Relaxed surfaces of Ir15Ga16 (Cmmm)

Miller indices refer to the conventional cell with roughly a = 17.1 Å, b = 12.0 Å, c = 4.3 Å. A slab's termination, or an adsorbate's site, needn't be the most stable one. Unless it was free, the lattice is the bulk crystal's, which may come from another functional.

A (100) slab (32 Ga and 30 Ir atoms), relaxed in r2SCAN with the first 31 atoms held:
62
Lattice="4.2642 0 0 0 12.0241 0 0 0 29.3755" pbc="T T F"
Ga 2.132 1.341 11.482
Ir 0 2.975 11.482
Ga 2.132 4.474 11.482
Ir 0 6.012 11.482
Ga 2.132 7.55 11.482
Ir 0 9.049 11.482
Ga 2.132 10.683 11.482
Ga 0 1.401 13.487
Ga 0 10.623 13.487
Ir 2.132 2.983 13.611
Ga 0 4.485 13.6
Ir 2.132 6.012 13.58
Ga 0 7.539 13.6
Ir 2.132 9.041 13.611
Ir 2.132 0 13.691
Ir 0 3.006 15.744
Ga 2.132 4.501 15.722
Ir 0 6.012 15.685
Ga 2.132 7.523 15.722
Ir 0 9.018 15.744
Ir 0 0 15.804
Ga 2.132 1.511 15.767
Ga 2.132 10.513 15.767
Ir 2.132 6.012 17.798
Ir 2.132 0 17.909
Ga 0 1.527 17.889
Ir 2.132 3.029 17.877
Ir 2.132 8.995 17.877
Ga 0 10.497 17.889
Ga 0 4.611 18.002
Ga 0 7.413 18.002
Ga 2.132 1.517 6.977
Ga 2.132 4.499 6.995
Ga 2.132 7.525 6.995
Ga 2.132 10.507 6.977
Ir 0 0 7.272
Ir 0 2.985 7.346
Ir 0 6.012 7.335
Ir 0 9.039 7.346
Ga 0 4.493 9.319
Ga 0 7.531 9.319
Ir 2.132 0 9.359
Ga 0 1.435 9.375
Ir 2.132 6.012 9.44
Ga 0 10.589 9.375
Ir 2.132 2.947 9.462
Ir 2.132 9.077 9.462
Ir 0 0 19.948
Ir 0 3.044 19.923
Ir 0 8.98 19.923
Ga 2.132 1.509 20.032
Ga 2.132 4.627 20.024
Ga 2.132 7.397 20.024
Ga 2.132 10.515 20.032
Ir 2.132 0 22.028
Ir 2.132 3.035 21.987
Ir 2.132 8.989 21.987
Ir 2.132 6.012 22.093
Ga 0 4.517 22.24
Ga 0 7.507 22.24
Ga 0 1.495 22.395
Ga 0 10.529 22.395

A (100) slab (32 Ga and 30 Ir atoms), relaxed in r2SCAN with the first 31 atoms held:
62
Lattice="4.2642 0 0 0 12.0241 0 0 0 29.3647" pbc="T T F"
Ir 2.132 6.012 11.471
Ir 2.132 0 11.582
Ga 0 1.527 11.562
Ir 2.132 3.029 11.551
Ir 2.132 8.995 11.551
Ga 0 10.497 11.562
Ga 0 4.611 11.676
Ga 0 7.413 11.676
Ir 0 0 13.68
Ga 2.132 1.538 13.68
Ir 0 3.037 13.68
Ga 2.132 4.671 13.68
Ga 2.132 7.353 13.68
Ir 0 8.987 13.68
Ga 2.132 10.486 13.68
Ga 0 4.611 15.685
Ga 0 7.413 15.685
Ir 2.132 0 15.778
Ga 0 1.527 15.798
Ir 2.132 3.029 15.809
Ir 2.132 8.995 15.809
Ga 0 10.497 15.798
Ir 2.132 6.012 15.889
Ir 0 0 17.883
Ga 2.132 1.511 17.92
Ir 0 3.006 17.942
Ir 0 9.018 17.942
Ga 2.132 10.513 17.92
Ga 2.132 4.501 17.965
Ir 0 6.012 18.002
Ga 2.132 7.523 17.965
Ga 0 4.498 7.049
Ga 0 7.526 7.049
Ga 0 1.497 7.054
Ga 0 10.528 7.054
Ir 2.132 6.012 7.326
Ir 2.132 0 7.411
Ir 2.132 2.99 7.38
Ir 2.132 9.034 7.38
Ga 2.132 4.517 9.346
Ga 2.132 7.507 9.346
Ga 2.132 1.516 9.397
Ir 0 6.012 9.438
Ga 2.132 10.508 9.397
Ir 0 0 9.522
Ir 0 3.034 9.524
Ir 0 8.99 9.524
Ir 2.132 0 20.032
Ir 2.132 2.966 19.986
Ir 2.132 6.012 20.047
Ir 2.132 9.058 19.986
Ga 0 4.525 20.097
Ga 0 7.499 20.097
Ga 0 1.415 20.289
Ga 0 10.61 20.289
Ir 0 3.127 22.105
Ir 0 6.012 22.145
Ir 0 8.897 22.105
Ga 2.132 1.73 22.271
Ga 2.132 10.294 22.271
Ga 2.132 4.61 22.571
Ga 2.132 7.414 22.571

A (001) slab (48 Ga and 45 Ir atoms), relaxed in r2SCAN with the first 31 atoms held:
93
Lattice="10.4314 0 0 -3.5014 9.8262 0 0 0 24.9804" pbc="T T F"
Ir 5.216 0 11.424
Ga 7.986 0.01 11.424
Ga 9.601 2.3 11.424
Ir 1.715 2.431 11.424
Ga 4.316 2.445 11.424
Ir 6.899 2.491 11.424
Ir -1.751 4.913 11.424
Ga 0.854 4.886 11.424
Ir 3.465 4.913 11.424
Ga 6.076 4.94 11.424
Ir 0.031 7.335 11.424
Ga 2.614 7.381 11.424
Ir 5.215 7.395 11.424
Ga -2.671 7.526 11.424
Ga -1.056 9.816 11.424
Ga 0.773 1.096 13.556
Ir 3.459 1.211 13.556
Ga 6.059 1.235 13.556
Ir 8.626 1.273 13.556
Ir -0.021 3.665 13.556
Ga 2.579 3.656 13.556
Ir 5.179 3.704 13.556
Ga 7.801 3.704 13.556
Ga -0.871 6.122 13.556
Ir 1.751 6.122 13.556
Ga 4.351 6.17 13.556
Ir 6.951 6.161 13.556
Ir -1.696 8.553 13.556
Ga 0.871 8.591 13.556
Ir 3.471 8.615 13.556
Ga 6.157 8.73 13.556
Ga 4.372 2.48 6.886
Ga 6.062 4.876 6.886
Ga 0.868 4.95 6.886
Ga 2.558 7.347 6.886
Ga 2.637 0.063 7.032
Ga -0.826 2.505 7.032
Ga 7.756 7.321 7.032
Ga 4.293 9.763 7.032
Ir 6.959 2.449 7.234
Ir -0.029 7.377 7.234
Ir 5.216 0 7.273
Ir 1.765 2.502 7.262
Ir -1.751 4.913 7.273
Ir 3.465 4.913 7.258
Ir 5.165 7.324 7.262
Ga 0.782 1.109 9.097
Ga 6.148 8.717 9.097
Ga 6.054 1.248 9.261
Ir 8.678 1.237 9.342
Ga 2.593 3.676 9.271
Ga 7.786 3.705 9.261
Ga -0.856 6.122 9.261
Ga 4.337 6.15 9.271
Ir -1.748 8.59 9.342
Ga 0.876 8.578 9.261
Ir 3.423 1.199 9.392
Ir -0.02 3.627 9.392
Ir 5.189 3.697 9.357
Ir 1.741 6.129 9.357
Ir 6.95 6.2 9.392
Ir 3.507 8.627 9.392
Ir 5.216 0 15.623
Ir 1.698 2.408 15.568
Ir 6.916 2.479 15.638
Ir -1.751 4.913 15.623
Ir 3.465 4.913 15.625
Ir 0.014 7.347 15.638
Ir 5.232 7.418 15.568
Ga 7.925 0.021 15.709
Ga 9.57 2.354 15.709
Ga 4.322 2.453 15.713
Ga 0.86 4.894 15.713
Ga 6.07 4.932 15.713
Ga 2.608 7.374 15.713
Ga -2.64 7.472 15.709
Ga -0.995 9.805 15.709
Ir 3.426 1.214 17.69
Ir 8.653 1.254 17.744
Ir -0.007 3.635 17.69
Ir 5.179 3.704 17.717
Ir 1.751 6.122 17.717
Ir 6.937 6.191 17.69
Ir -1.723 8.572 17.744
Ir 3.504 8.613 17.69
Ga 0.831 1.178 18.028
Ga 6.035 1.236 18.005
Ga 7.792 3.727 18.005
Ga -0.862 6.1 18.005
Ga 0.895 8.591 18.005
Ga 6.099 8.648 18.028
Ga 2.588 3.669 18.067
Ga 4.342 6.157 18.067

A (110) slab (32 Ga and 30 Ir atoms), relaxed in r2SCAN with the first 31 atoms held:
62
Lattice="4.2642 0 0 0 10.4314 0 0 0 32.8867" pbc="T T F"
Ir 0 0.036 12.083
Ga 0 2.647 12.056
Ir 0 5.252 12.083
Ga 0 7.857 12.111
Ir 2.132 1.751 13.293
Ga 2.132 4.372 13.293
Ir 2.132 6.982 13.331
Ga 2.132 9.581 13.34
Ir 0 3.471 14.506
Ga 0 0.887 14.552
Ir 0 8.717 14.565
Ga 0 6.172 14.696
Ir 2.132 5.198 15.724
Ir 2.132 0.031 15.786
Ga 2.132 2.631 15.762
Ga 2.132 7.776 15.901
Ir 0 1.787 16.997
Ga 0 4.557 16.986
Ga 0 9.448 17.007
Ga 2.132 6.23 18.093
Ga 2.132 0.943 18.231
Ir 2.132 3.543 18.207
Ir 2.132 8.808 18.27
Ga 0 7.833 19.297
Ga 0 2.687 19.441
Ir 0 5.288 19.428
Ir 0 0.103 19.488
Ir 2.132 1.823 20.701
Ga 2.132 4.424 20.653
Ir 2.132 7.023 20.662
Ga 2.132 9.633 20.7
Ga 0 0.739 7.217
Ga 0 6.028 7.263
Ir 0 8.706 7.394
Ga 2.132 7.68 7.606
Ga 2.132 2.777 8.205
Ir 2.132 0.246 8.309
Ir 2.132 5.259 8.421
Ga 0 4.36 9.511
Ir 0 1.845 9.625
Ir 0 6.998 9.716
Ga 0 9.581 9.65
Ga 2.132 0.911 10.764
Ga 2.132 6.16 10.789
Ir 2.132 3.515 10.876
Ir 2.132 8.757 10.911
Ir 0 8.733 21.841
Ir 0 3.535 21.899
Ga 0 0.91 22.007
Ga 0 6.132 21.968
Ir 2.132 0.041 23.1
Ga 2.132 2.655 23.117
Ir 2.132 5.266 23.076
Ga 2.132 7.869 23.093
Ir 0 1.715 24.411
Ir 0 6.945 24.375
Ga 0 4.433 24.747
Ga 0 9.648 24.793
Ir 2.132 3.461 25.392
Ir 2.132 8.662 25.387
Ga 2.132 0.889 25.647
Ga 2.132 6.102 25.622

A (111) slab (48 Ga and 45 Ir atoms), relaxed in r2SCAN with the first 38 atoms held:
93
Lattice="10.4314 0 0 3.5014 10.7115 0 0 0 26.5596" pbc="T T F"
Ga 2.446 3.405 11.072
Ir 5.216 3.395 11.076
Ga 7.986 3.386 11.08
Ga 2.631 7.641 11.557
Ir 5.252 7.642 11.557
Ga 7.853 7.598 11.576
Ir 10.452 7.606 11.573
Ir 1.715 1.165 12.044
Ga 4.316 1.152 12.049
Ga 9.601 1.285 11.992
Ir 6.899 1.11 12.067
Ir 1.805 5.412 12.525
Ga 4.372 5.377 12.54
Ir 6.972 5.355 12.55
Ga 9.658 5.249 12.595
Ga 4.356 9.625 13.021
Ir 6.966 9.6 13.032
Ga 9.577 9.575 13.043
Ir 12.182 9.6 13.032
Ir 3.459 3.133 13.514
Ga 6.059 3.111 13.523
Ir 8.626 3.076 13.538
Ga 11.204 3.238 13.468
Ga 6.116 7.335 14.014
Ir 8.717 7.323 14.02
Ir 3.532 7.378 13.996
Ga 11.262 7.203 14.072
Ir 5.179 0.846 14.506
Ga 7.801 0.846 14.506
Ga 2.579 0.89 14.487
Ir 10.411 0.882 14.491
Ga 2.446 5.102 14.983
Ir 5.216 5.093 14.988
Ga 7.986 5.083 14.992
Ir 5.252 9.339 15.469
Ga 7.853 9.295 15.488
Ir 10.452 9.304 15.484
Ga 13.062 9.339 15.469
Ga 2.52 1.557 7.312
Ga 7.539 1.608 7.285
Ir 5.046 1.617 7.468
Ga 7.843 9.971 7.891
Ga 13.096 10.066 8.048
Ir 5.197 10.103 8.319
Ir 10.441 10.088 8.28
Ga 4.453 3.816 8.491
Ir 1.833 3.625 8.717
Ga 9.703 3.7 8.736
Ir 7.106 3.577 8.778
Ga 4.345 7.77 8.863
Ga 9.557 7.793 8.902
Ir 6.975 8.006 9.218
Ir 12.202 7.971 9.229
Ga 0.801 1.485 9.468
Ir 8.743 1.358 9.641
Ga 6.069 1.388 9.675
Ir 3.455 1.419 9.752
Ga 6.127 5.693 9.751
Ga 11.302 5.68 9.797
Ir 3.55 5.659 10.053
Ir 8.737 5.669 10.127
Ga 6.108 9.888 10.611
Ga 11.314 9.856 10.612
Ir 3.498 9.941 10.669
Ir 8.715 9.86 10.663
Ir 1.683 2.84 15.83
Ir 6.901 2.843 15.917
Ga 4.299 2.853 15.941
Ga 9.565 2.954 15.902
Ir 6.959 7.043 16.481
Ir 12.194 7.114 16.484
Ir 3.461 0.588 16.829
Ir 8.665 0.64 16.822
Ga 4.371 7.026 16.792
Ga 0.839 0.643 16.875
Ga 6.05 0.62 16.899
Ga 9.615 7.012 16.862
Ir 3.383 4.739 17.294
Ir 8.648 4.746 17.366
Ga 6.047 4.908 17.617
Ga 11.273 4.957 17.594
Ir 8.696 9.12 17.841
Ir 3.502 9.17 17.811
Ga 6.108 8.917 18.093
Ga 11.333 8.925 18.125
Ir 10.403 2.645 18.218
Ir 5.153 2.631 18.261
Ga 7.767 2.676 18.585
Ga 2.561 2.762 18.655
Ir 1.826 0.413 19.085
Ir 7.022 0.361 19.109
Ga 4.396 0.406 19.328
Ga 9.621 0.417 19.305

A (100) slab (64 Ga and 60 Ir atoms), relaxed in r2SCAN:
124
Lattice="4.2642 0 0 0 24.0482 0 0 0 31.3692" pbc="T T F"
Ga 2.132 16.617 6.883
Ga 2.132 19.455 6.883
Ga 2.132 13.686 7.211
Ga 2.132 22.386 7.211
Ir 0 18.036 7.309
Ir 0 15.134 7.352
Ir 0 20.938 7.352
Ga 0 1.601 8.975
Ga 0 4.541 8.985
Ga 0 7.483 8.985
Ga 0 10.423 8.975
Ga 0 13.344 9.1
Ga 0 22.728 9.1
Ir 2.132 0.058 9.322
Ir 2.132 6.012 9.319
Ir 2.132 11.966 9.322
Ir 2.132 3.039 9.357
Ir 2.132 8.985 9.357
Ir 2.132 14.992 9.44
Ga 0 16.539 9.353
Ir 2.132 18.036 9.392
Ga 0 19.534 9.353
Ir 2.132 21.08 9.44
Ga 2.132 4.529 11.349
Ga 2.132 7.495 11.349
Ga 2.132 1.565 11.385
Ir 0 6.012 11.434
Ga 2.132 10.459 11.385
Ga 2.132 13.472 11.412
Ga 2.132 22.6 11.412
Ir 0 0.011 11.478
Ir 0 3.032 11.507
Ir 0 8.992 11.507
Ir 0 12.013 11.478
Ir 0 15.032 11.51
Ga 2.132 16.527 11.453
Ir 0 18.036 11.467
Ga 2.132 19.545 11.453
Ir 0 21.04 11.51
Ga 0 1.549 13.548
Ir 2.132 6.012 13.493
Ga 0 10.475 13.548
Ir 2.132 18.036 13.534
Ir 2.132 0.029 13.581
Ir 2.132 3.06 13.598
Ga 0 4.607 13.635
Ga 0 7.417 13.635
Ir 2.132 8.964 13.598
Ir 2.132 11.995 13.581
Ga 0 13.519 13.56
Ir 2.132 15.036 13.601
Ir 2.132 21.037 13.601
Ga 0 22.553 13.56
Ga 0 16.614 13.689
Ga 0 19.458 13.689
Ir 0 0.031 15.685
Ga 2.132 1.564 15.685
Ir 0 3.069 15.685
Ga 2.132 4.684 15.685
Ga 2.132 7.34 15.685
Ir 0 8.955 15.685
Ga 2.132 10.46 15.685
Ir 0 11.993 15.685
Ga 2.132 13.52 15.685
Ir 0 15.03 15.685
Ga 2.132 16.668 15.685
Ga 2.132 19.404 15.685
Ir 0 21.043 15.685
Ga 2.132 22.552 15.685
Ga 0 4.607 17.735
Ga 0 7.417 17.735
Ga 0 16.614 17.68
Ga 0 19.458 17.68
Ir 2.132 0.029 17.788
Ga 0 1.549 17.822
Ir 2.132 3.06 17.771
Ir 2.132 8.964 17.771
Ga 0 10.475 17.822
Ir 2.132 11.995 17.788
Ga 0 13.519 17.81
Ir 2.132 15.036 17.768
Ir 2.132 18.036 17.835
Ir 2.132 21.037 17.768
Ga 0 22.553 17.81
Ir 2.132 6.012 17.876
Ir 0 0.011 19.891
Ir 0 3.032 19.862
Ir 0 6.012 19.936
Ir 0 8.992 19.862
Ir 0 12.013 19.891
Ir 0 15.032 19.86
Ga 2.132 16.527 19.916
Ir 0 18.036 19.902
Ga 2.132 19.545 19.916
Ir 0 21.04 19.86
Ga 2.132 1.565 19.984
Ga 2.132 4.529 20.02
Ga 2.132 7.495 20.02
Ga 2.132 10.459 19.984
Ga 2.132 13.472 19.957
Ga 2.132 22.6 19.957
Ir 2.132 14.992 21.929
Ir 2.132 21.08 21.929
Ir 2.132 0.058 22.048
Ir 2.132 3.039 22.012
Ir 2.132 6.012 22.05
Ir 2.132 8.985 22.012
Ir 2.132 11.966 22.048
Ga 0 16.539 22.017
Ir 2.132 18.036 21.978
Ga 0 19.534 22.017
Ga 0 13.344 22.27
Ga 0 22.728 22.27
Ga 0 1.601 22.395
Ga 0 4.541 22.384
Ga 0 7.483 22.384
Ga 0 10.423 22.395
Ir 0 15.134 24.017
Ir 0 20.938 24.017
Ir 0 18.036 24.06
Ga 2.132 13.686 24.158
Ga 2.132 22.386 24.158
Ga 2.132 16.617 24.487
Ga 2.132 19.455 24.487
